Relaxed point defects in InYMgS4 (P4122)

Each is one defect in a periodic cell, named by the atoms that it adds and removes. Nearby atoms may have rearranged, and its site needn't be the most stable one. Unless it was free, the lattice is the bulk crystal's, which may come from another functional.

F in place of one S atom (FIn8Mg8S31Y8, charge +1), relaxed in r2SCAN+rVV10:
56
Lattice="-7.7583 -7.7583 0 7.7583 -7.7583 0 0 -7.7583 10.8854" pbc="T T T"
In 0.019 -13.647 0.012
S -1.862 -11.758 0.002
S 1.898 -11.762 0.041
S -1.875 -7.699 0.14
Y -3.879 -5.862 0.078
S 5.881 -7.715 0.171
Mg -6.007 -9.767 1.432
Mg 1.939 -9.679 1.359
F 0.088 -2.329 2.402
S -0.105 -13.715 2.633
S -0.039 -5.877 2.59
Y -1.648 -3.713 2.6
S -3.882 -13.466 2.7
Y -1.883 -11.567 2.699
S -3.834 -9.625 2.704
S 4.083 -9.624 2.68
In -1.954 -7.695 2.742
In -2.177 -15.289 2.752
S -0.053 -9.588 2.835
S -3.684 -5.716 2.776
Mg 1.946 -13.609 4.053
Mg 1.857 -5.821 4.136
S -1.855 -15.616 5.283
S 5.963 -11.486 5.346
S -1.895 -7.803 5.335
S -1.907 -11.542 5.425
S 1.873 -11.545 5.409
Y -3.883 -9.671 5.42
Y 3.854 -9.72 5.404
In -0.011 -9.641 5.436
S 1.808 -15.628 5.518
S -5.932 -11.487 5.457
S 1.909 -7.82 5.554
In -0.051 -17.423 5.771
Mg -1.924 -13.603 6.795
Mg 5.885 -13.559 6.777
S 0.055 -9.619 8.039
S 3.783 -17.401 8.147
S 3.795 -13.596 8.109
Y 1.867 -11.643 8.138
S 3.79 -9.684 8.121
S 0.09 -17.405 8.242
In 1.971 -15.503 8.169
S -3.961 -13.663 8.206
S 0.074 -13.691 8.243
Y -5.805 -11.672 8.201
In 1.937 -7.781 8.191
S -7.678 -13.653 8.284
Mg -1.925 -9.67 9.516
Mg -1.99 -17.44 9.583
S -5.887 -15.504 10.836
S 1.931 -15.453 10.783
Y 3.892 -13.572 10.826
S -1.872 -11.761 10.819
S 1.875 -11.742 10.849
In 0.024 -13.653 10.856

F in place of one S atom (FIn8Mg8S31Y8, charge -1), relaxed in r2SCAN+rVV10:
56
Lattice="-7.7583 -7.7583 0 7.7583 -7.7583 0 0 -7.7583 10.8854" pbc="T T T"
In 0.007 -13.653 0.049
S 1.852 -11.73 0.03
S -1.868 -3.976 0.027
S -1.887 -7.69 0.108
Y -3.873 -5.785 0.071
S 5.912 -7.753 0.251
Mg -5.887 -9.794 1.276
Mg 1.96 -9.673 1.389
F 0.182 -2.475 2.005
S -3.87 -13.488 2.649
S -0.02 -5.891 2.616
S -0.09 -13.68 2.675
Y -1.907 -11.563 2.677
S -3.835 -9.622 2.7
S 4.085 -9.634 2.742
In -1.957 -7.689 2.733
S -3.663 -5.716 2.739
S -0.062 -9.598 2.801
Y -1.547 -3.639 2.776
In -2.133 -15.307 2.914
Mg 2.023 -13.541 4.069
Mg 1.923 -5.881 4.149
In -0.054 -17.286 5.052
S -1.884 -7.867 5.33
S -2.159 -15.358 5.434
S 5.689 -11.718 5.433
S -1.882 -11.499 5.399
S 1.857 -11.496 5.42
Y -3.936 -9.692 5.446
In -0.011 -9.65 5.447
S 1.973 -15.486 5.528
S -5.795 -11.617 5.466
Y 3.948 -9.729 5.5
S 1.873 -7.871 5.578
Mg 5.794 -13.667 6.807
Mg -2.033 -13.445 6.884
S -0.01 -17.375 7.885
Y 1.8 -19.374 8.144
In 1.829 -15.559 8.116
S 3.734 -13.67 8.148
Y 1.881 -11.668 8.129
S 0.043 -9.646 8.097
S 3.75 -17.44 8.182
S 3.755 -9.679 8.214
In 1.91 -7.771 8.196
S -7.739 -13.688 8.313
S -4.056 -13.599 8.253
S 0.014 -13.64 8.268
Mg -1.876 -17.425 9.487
Mg -1.941 -9.685 9.562
S -5.864 -15.461 10.836
S 1.873 -15.495 10.75
Y 3.918 -13.67 10.812
S 1.947 -11.822 10.811
S -1.883 -19.517 10.855
In 0.008 -13.621 10.883

F in place of one S atom (FIn8Mg8S31Y8, charge -3), relaxed in r2SCAN+rVV10:
56
Lattice="-7.7583 -7.7583 0 7.7583 -7.7583 0 0 -7.7583 10.8854" pbc="T T T"
In -0.019 -13.607 0.018
Y 3.927 -5.962 0.009
In 0.007 -5.826 0.049
S -1.857 -3.91 0.048
S -1.902 -7.644 0.103
Y -3.879 -5.716 0.104
Mg -5.83 -9.787 1.273
Mg 1.865 -9.725 1.394
F 0.329 -2.578 2.079
S 0.089 -13.424 2.609
S -0.021 -5.825 2.65
S -3.701 -13.689 2.683
Y -1.935 -11.662 2.719
S -3.807 -9.622 2.687
In -1.919 -7.67 2.745
Y 6.188 -11.239 2.82
S 3.81 -9.895 2.786
S -0.143 -9.58 2.807
S -3.588 -5.719 2.752
In -1.667 -15.648 2.871
Mg 2.091 -13.451 4.052
Mg 2.041 -5.908 4.067
In -0.133 -17.255 5.192
S -5.735 -11.667 5.433
S -1.923 -11.49 5.445
Y -3.98 -9.666 5.4
S -1.909 -7.865 5.367
S 1.977 -15.418 5.527
S 5.628 -11.71 5.473
S 1.796 -11.508 5.502
In -0.035 -9.659 5.452
Y 3.889 -9.692 5.455
S -2.204 -15.426 5.641
S 1.824 -7.846 5.588
Mg 5.782 -13.664 6.826
Mg -2.009 -13.47 6.914
S 0.033 -17.388 7.987
Y 1.839 -19.393 8.083
S 3.743 -17.431 8.133
In 1.84 -15.533 8.132
S 0.073 -9.658 8.093
In -5.838 -15.522 8.211
S 3.737 -13.669 8.185
Y 1.924 -11.673 8.166
S 3.734 -9.675 8.244
S -7.712 -13.661 8.268
S -4.03 -13.59 8.295
S 0.026 -13.615 8.32
Mg -1.896 -17.392 9.505
Mg -1.935 -9.676 9.477
S 1.841 -19.458 10.819
S 1.85 -15.497 10.778
S 5.918 -15.443 10.823
S 1.97 -11.829 10.84
S -1.927 -19.483 10.869
S -5.852 -15.435 10.853

F in place of one S atom (FIn8Mg8S31Y8, charge -2, atomic moments summing to 0.7 μB), relaxed in r2SCAN+rVV10:
56
Lattice="-7.7583 -7.7583 0 7.7583 -7.7583 0 0 -7.7583 10.8854" pbc="T T T"
In -0.008 -13.635 0.028
Y 3.946 -5.984 0.006
In 0.021 -5.848 0.033
S -1.856 -3.942 0.01
S 5.948 -7.75 0.101
S -1.895 -7.66 0.099
Y -3.883 -5.742 0.092
Mg -5.845 -9.802 1.276
Mg 1.891 -9.719 1.393
F 0.3 -2.57 2.092
S 0.044 -13.516 2.636
S -0.022 -5.853 2.632
S -3.697 -13.693 2.705
Y -1.929 -11.652 2.718
S -3.808 -9.633 2.684
In -1.922 -7.688 2.73
S 3.902 -9.797 2.751
S -0.117 -9.599 2.82
S -3.604 -5.715 2.755
Y -1.579 -3.543 2.755
In -1.71 -15.607 2.967
Mg 2.069 -13.479 4.052
Mg 2.018 -5.869 4.077
In -0.177 -17.176 5.22
S -1.917 -7.845 5.348
S -5.843 -11.579 5.397
S 5.737 -11.622 5.44
S -1.926 -11.487 5.443
Y -3.973 -9.667 5.398
Y 3.875 -9.686 5.442
S 1.926 -15.454 5.52
S 1.824 -11.508 5.486
In -0.038 -9.645 5.457
S -2.213 -15.394 5.644
S 1.827 -7.832 5.58
Mg 5.805 -13.623 6.793
Mg -2.003 -13.436 6.945
S 0.015 -17.366 7.957
Y 1.814 -19.388 8.086
S 3.741 -17.437 8.135
In 1.862 -15.537 8.136
S 0.07 -9.656 8.089
S 3.765 -13.67 8.174
Y 1.93 -11.671 8.171
S 3.751 -9.674 8.216
In 1.921 -7.767 8.203
S -7.727 -13.676 8.283
S -4.053 -13.576 8.274
S 0.045 -13.625 8.31
Mg -1.9 -17.412 9.511
Mg -1.937 -9.665 9.494
S 1.833 -19.473 10.839
S -5.848 -15.454 10.842
S 1.863 -15.509 10.768
S 1.987 -11.85 10.85
S -1.914 -19.511 10.873

F in place of one S atom (FIn8Mg8S31Y8, atomic moments summing to 0.6 μB), loosely relaxed in r2SCAN+rVV10:
56
Lattice="-7.7583 -7.7583 0 7.7583 -7.7583 0 0 -7.7583 10.8854" pbc="T T T"
In 0.008 -13.647 0.027
S 1.878 -11.749 0.034
S -1.881 -7.701 0.118
Y -3.875 -5.831 0.065
S 5.885 -7.728 0.207
Mg -5.965 -9.776 1.358
Mg 1.947 -9.674 1.362
F 0.124 -2.387 2.23
S -0.105 -13.7 2.645
S -0.034 -5.887 2.597
S -3.895 -13.458 2.661
Y -1.896 -11.56 2.681
S -3.837 -9.623 2.696
S 4.081 -9.626 2.702
In -1.961 -7.697 2.73
S -3.681 -5.719 2.749
Y -1.616 -3.693 2.691
In -2.188 -15.275 2.816
S -0.058 -9.591 2.809
Mg 1.978 -13.577 4.057
Mg 1.882 -5.856 4.139
S -2.008 -15.491 5.337
S -1.889 -7.837 5.326
In -0.05 -17.403 5.441
S 5.804 -11.61 5.399
S -1.897 -11.521 5.405
S 1.856 -11.52 5.409
Y -3.914 -9.681 5.428
Y 3.886 -9.721 5.446
In -0.018 -9.649 5.435
S 1.912 -15.542 5.525
S -5.839 -11.579 5.472
S 1.88 -7.847 5.562
Mg 5.834 -13.621 6.792
Mg -1.983 -13.533 6.823
S 0.041 -17.391 8.038
In 1.903 -15.525 8.134
S 3.759 -13.621 8.124
Y 1.861 -11.652 8.127
S 0.039 -9.629 8.064
Y 1.882 -19.405 8.173
S 3.766 -17.418 8.162
S 0.036 -13.666 8.249
S -4.006 -13.637 8.223
S 3.766 -9.68 8.161
In 1.917 -7.778 8.191
S -7.709 -13.673 8.296
Mg -1.933 -17.432 9.522
Mg -1.94 -9.676 9.538
S -5.884 -15.481 10.832
S 1.901 -15.469 10.757
Y 3.899 -13.608 10.807
S 1.894 -11.774 10.825
S -1.874 -19.51 10.864
In 0.011 -13.64 10.863
S -1.874 -11.745 10.869

F in place of one S atom (FIn8Mg8S31Y8, charge +1), loosely relaxed in HSE06:
56
Lattice="-7.7583 -7.7583 0 7.7583 -7.7583 0 0 -7.7583 10.8854" pbc="T T T"
In 0.021 -13.648 0.012
S -1.865 -11.768 0.01
S 1.899 -11.762 0.03
S -1.87 -7.689 0.143
Y -3.881 -5.866 0.078
S 5.882 -7.708 0.168
Mg -5.999 -9.775 1.417
Mg 1.944 -9.676 1.358
F 0.089 -2.338 2.395
S -0.111 -13.709 2.629
S -0.046 -5.894 2.592
Y -1.642 -3.731 2.588
In -2.193 -15.265 2.741
S -3.899 -13.441 2.695
Y -1.884 -11.566 2.703
S -3.83 -9.64 2.706
S 4.101 -9.629 2.686
In -1.964 -7.7 2.739
S -0.056 -9.581 2.836
S -3.677 -5.712 2.774
Mg 1.946 -13.608 4.053
Mg 1.849 -5.823 4.146
S -1.845 -15.627 5.269
S 5.958 -11.48 5.33
S -1.887 -7.804 5.325
S -1.908 -11.539 5.422
S 1.878 -11.542 5.413
Y -3.881 -9.668 5.416
Y 3.849 -9.714 5.415
In -0.011 -9.647 5.435
S 1.806 -15.633 5.521
S -5.924 -11.482 5.463
S 1.901 -7.828 5.564
In -0.046 -17.43 5.796
Mg -1.922 -13.607 6.792
Mg 5.881 -13.558 6.775
S 0.06 -9.612 8.033
S 3.772 -17.406 8.141
S 3.792 -13.587 8.122
Y 1.868 -11.637 8.133
S 3.781 -9.677 8.128
In 1.978 -15.499 8.167
S -3.961 -13.662 8.212
Y -5.809 -11.676 8.197
In 1.936 -7.776 8.192
S 0.102 -17.398 8.269
S -7.679 -13.656 8.287
S 0.079 -13.693 8.251
Mg -1.928 -9.669 9.512
Mg -1.994 -17.441 9.594
S -5.884 -15.498 10.828
S 1.921 -15.446 10.774
Y 3.898 -13.583 10.833
S -1.887 -11.766 10.816
S 1.895 -11.76 10.839
In 0.021 -13.641 10.861

F in place of one S atom (FIn8Mg8S31Y8, atomic moments summing to 0.6 μB), relaxed in HSE06:
56
Lattice="-7.7583 -7.7583 0 7.7583 -7.7583 0 0 -7.7583 10.8854" pbc="T T T"
In 0.016 -13.645 0.032
S 1.887 -11.754 0.037
S -1.875 -7.692 0.131
Y -3.871 -5.832 0.071
S 5.889 -7.718 0.211
Mg -5.963 -9.782 1.364
Mg 1.96 -9.674 1.37
F 0.112 -2.375 2.244
S -0.103 -13.692 2.648
S -0.029 -5.898 2.605
S -3.895 -13.439 2.663
Y -1.888 -11.556 2.693
S -3.829 -9.632 2.707
S 4.105 -9.626 2.716
In -1.954 -7.704 2.738
S -3.667 -5.727 2.749
Y -1.617 -3.717 2.683
In -2.189 -15.255 2.81
S -0.052 -9.59 2.821
Mg 1.987 -13.574 4.066
Mg 1.888 -5.86 4.153
S -1.99 -15.504 5.326
S -1.873 -7.841 5.325
S 5.808 -11.607 5.383
S -1.885 -11.519 5.409
S 1.871 -11.516 5.423
Y -3.896 -9.679 5.433
In -0.007 -9.656 5.444
In -0.025 -17.416 5.477
S 1.929 -15.547 5.534
S -5.812 -11.578 5.486
Y 3.894 -9.719 5.462
S 1.886 -7.856 5.579
Mg 5.839 -13.616 6.793
Mg -1.972 -13.543 6.822
S 0.066 -17.392 8.07
In 1.916 -15.523 8.14
S 3.766 -13.616 8.141
Y 1.874 -11.649 8.134
S 0.055 -9.628 8.069
Y 1.895 -19.409 8.184
S 3.769 -17.421 8.16
S -3.997 -13.642 8.237
S 3.77 -9.674 8.173
In 1.924 -7.776 8.201
S -7.701 -13.672 8.306
S 0.049 -13.665 8.262
Mg -1.923 -17.436 9.538
Mg -1.933 -9.678 9.543
S -5.875 -15.479 10.835
S 1.902 -15.464 10.761
Y 3.903 -13.615 10.82
S 1.908 -11.786 10.831
S -1.871 -19.522 10.88
In 0.014 -13.635 10.87
S -1.874 -11.753 10.875

F in place of one S atom (FIn8Mg8S31Y8, charge -1), relaxed in HSE06:
56
Lattice="-7.7583 -7.7583 0 7.7583 -7.7583 0 0 -7.7583 10.8854" pbc="T T T"
In 0.001 -13.656 0.049
S 1.85 -11.739 0.02
In 0.001 -5.857 0.004
S -1.872 -3.975 0.029
S -1.891 -7.682 0.112
Y -3.87 -5.783 0.074
S 5.909 -7.755 0.251
Mg -5.879 -9.796 1.271
Mg 1.965 -9.674 1.382
F 0.187 -2.483 2.009
S -3.892 -13.457 2.64
S -0.022 -5.905 2.621
S -0.087 -13.684 2.673
Y -1.902 -11.567 2.68
S -3.828 -9.633 2.707
S 4.109 -9.634 2.738
In -1.96 -7.692 2.728
S -3.657 -5.723 2.742
S -0.063 -9.593 2.8
Y -1.538 -3.655 2.769
In -2.156 -15.271 2.907
Mg 2.026 -13.537 4.077
Mg 1.92 -5.885 4.163
In -0.049 -17.283 5.071
S -1.89 -7.864 5.317
S -2.169 -15.368 5.428
S 5.677 -11.712 5.41
S -1.891 -11.495 5.396
S 1.86 -11.483 5.428
Y -3.933 -9.692 5.446
In -0.02 -9.654 5.442
S 1.977 -15.493 5.534
S -5.779 -11.612 5.468
Y 3.946 -9.732 5.499
S 1.872 -7.889 5.587
Mg 5.788 -13.658 6.798
Mg -2.032 -13.45 6.878
S -0.001 -17.374 7.9
Y 1.805 -19.374 8.137
In 1.831 -15.561 8.122
Y 1.885 -11.671 8.13
S 0.054 -9.647 8.088
S 3.747 -17.442 8.17
S 3.729 -13.673 8.152
S 3.748 -9.668 8.211
In 1.907 -7.765 8.198
S -7.741 -13.685 8.316
S -4.055 -13.6 8.257
S 0.015 -13.642 8.278
Mg -1.879 -17.425 9.493
Mg -1.938 -9.687 9.554
S -5.86 -15.455 10.829
S 1.872 -15.48 10.752
Y 3.924 -13.678 10.813
S 1.956 -11.835 10.814
S -1.887 -19.523 10.862

F in place of one S atom (FIn8Mg8S31Y8, charge -2, atomic moments summing to 0.7 μB), relaxed in HSE06:
56
Lattice="-7.7583 -7.7583 0 7.7583 -7.7583 0 0 -7.7583 10.8854" pbc="T T T"
In -0.009 -13.635 0.025
Y 3.949 -5.98 0.009
In 0.016 -5.843 0.039
S -1.864 -3.948 0.011
S -1.902 -7.652 0.102
S 5.945 -7.743 0.094
Y -3.882 -5.743 0.094
Mg -5.838 -9.802 1.274
Mg 1.899 -9.727 1.397
F 0.3 -2.571 2.092
S 0.045 -13.517 2.634
S -0.03 -5.854 2.635
S -3.708 -13.68 2.701
Y -1.931 -11.655 2.712
S -3.804 -9.631 2.693
In -1.92 -7.688 2.728
Y -1.574 -3.552 2.741
S 3.916 -9.822 2.76
S -0.122 -9.601 2.822
S -3.6 -5.721 2.756
In -1.727 -15.59 2.967
Mg 2.07 -13.475 4.058
Mg 2.013 -5.87 4.085
In -0.178 -17.172 5.235
S -1.923 -7.847 5.338
S -5.834 -11.579 5.407
S 5.722 -11.621 5.408
S -1.916 -11.482 5.436
Y -3.972 -9.674 5.405
Y 3.871 -9.685 5.444
S 1.934 -15.46 5.525
S 1.822 -11.497 5.489
In -0.038 -9.641 5.455
S -2.219 -15.4 5.642
S 1.832 -7.838 5.589
Mg 5.8 -13.615 6.781
Mg -2.006 -13.438 6.941
S 0.025 -17.368 7.967
Y 1.823 -19.387 8.083
S 3.739 -17.431 8.133
In 1.862 -15.537 8.141
S 0.076 -9.66 8.081
S 3.765 -13.675 8.177
Y 1.935 -11.672 8.17
S 3.744 -9.664 8.214
In 1.918 -7.766 8.203
S -7.725 -13.67 8.279
S -4.054 -13.585 8.281
S 0.043 -13.624 8.318
Mg -1.903 -17.411 9.512
Mg -1.935 -9.668 9.494
S 1.836 -19.483 10.835
S 1.864 -15.502 10.773
S -5.841 -15.45 10.834
S 1.99 -11.852 10.847
S -1.912 -19.513 10.874

F in place of one S atom (FIn8Mg8S31Y8, charge -3), relaxed in HSE06:
56
Lattice="-7.7583 -7.7583 0 7.7583 -7.7583 0 0 -7.7583 10.8854" pbc="T T T"
In -0.015 -13.607 0.014
Y 3.922 -5.958 0.005
S -1.861 -3.918 0.043
S -1.905 -7.634 0.102
In 0.007 -5.821 0.056
Y -3.877 -5.716 0.108
Mg -5.824 -9.786 1.271
Mg 1.873 -9.734 1.402
F 0.331 -2.584 2.081
S 0.089 -13.412 2.603
S -3.707 -13.667 2.676
Y -1.935 -11.658 2.716
S -3.806 -9.624 2.698
In -1.918 -7.673 2.741
S -0.031 -5.83 2.653
Y 6.192 -11.249 2.805
S 3.814 -9.929 2.806
S -0.146 -9.581 2.815
S -3.588 -5.732 2.756
In -1.684 -15.637 2.864
Mg 2.091 -13.447 4.059
Mg 2.038 -5.909 4.07
In -0.132 -17.258 5.21
S -5.707 -11.67 5.441
S 5.598 -11.707 5.441
S -1.915 -11.486 5.439
Y -3.973 -9.671 5.408
S -1.913 -7.868 5.356
S 1.991 -15.425 5.536
S 1.797 -11.493 5.504
In -0.036 -9.655 5.452
Y 3.882 -9.686 5.458
S -2.215 -15.438 5.641
S 1.826 -7.851 5.596
Mg 5.778 -13.654 6.811
Mg -2.016 -13.476 6.909
S 0.046 -17.385 8.006
Y 1.851 -19.392 8.082
S 3.74 -17.421 8.13
In 1.842 -15.527 8.139
S 0.078 -9.66 8.086
In -5.842 -15.522 8.209
S 3.738 -13.672 8.182
Y 1.927 -11.675 8.165
S 3.73 -9.663 8.241
S -7.709 -13.657 8.264
S -4.031 -13.604 8.305
S 0.018 -13.616 8.33
Mg -1.899 -17.392 9.51
Mg -1.934 -9.677 9.475
S 1.845 -19.467 10.818
S 1.845 -15.497 10.783
S -5.842 -15.432 10.84
S 5.914 -15.426 10.801
S 1.972 -11.828 10.836
S -1.925 -19.489 10.873
